Relaxed crystal structures

OsRh (P-6m2), relaxed in r2SCAN:
{"group": "P-6m2", "cell": {"a": 2.715, "c": 4.335}, "sites": [["Os", "1a", 0, 0, 0], ["Rh", "1d", "1/3", "2/3", 0.5]]}

RhIr (P4/mmm), relaxed in r2SCAN:
{"group": "P4/mmm", "cell": {"a": 2.699, "c": 3.829}, "sites": [["Ir", "1a", 0, 0, 0], ["Rh", "1d", 0.5, 0.5, 0.5]]}

RhPt (P4/mmm), relaxed in r2SCAN:
{"group": "P4/mmm", "cell": {"a": 2.739, "c": 3.863}, "sites": [["Pt", "1a", 0, 0, 0], ["Rh", "1d", 0.5, 0.5, 0.5]]}

RhIr (Fd-3m), relaxed in r2SCAN:
{"group": "Fd-3m", "origin": 2, "cell": {"a": 7.644}, "sites": [["Ir", "16c", 0, 0, 0], ["Rh", "16d", 0.5, 0.5, 0.5]]}

RhIr (C2/m), relaxed in r2SCAN:
{"group": "C2/m", "cell": {"a": 8.963, "b": 2.702, "c": 4.678, "beta": 99.98}, "sites": [["Ir", "4i", 0.8734, 0, 0.1217], ["Rh", "4i", 0.6235, 0, 0.3745]]}
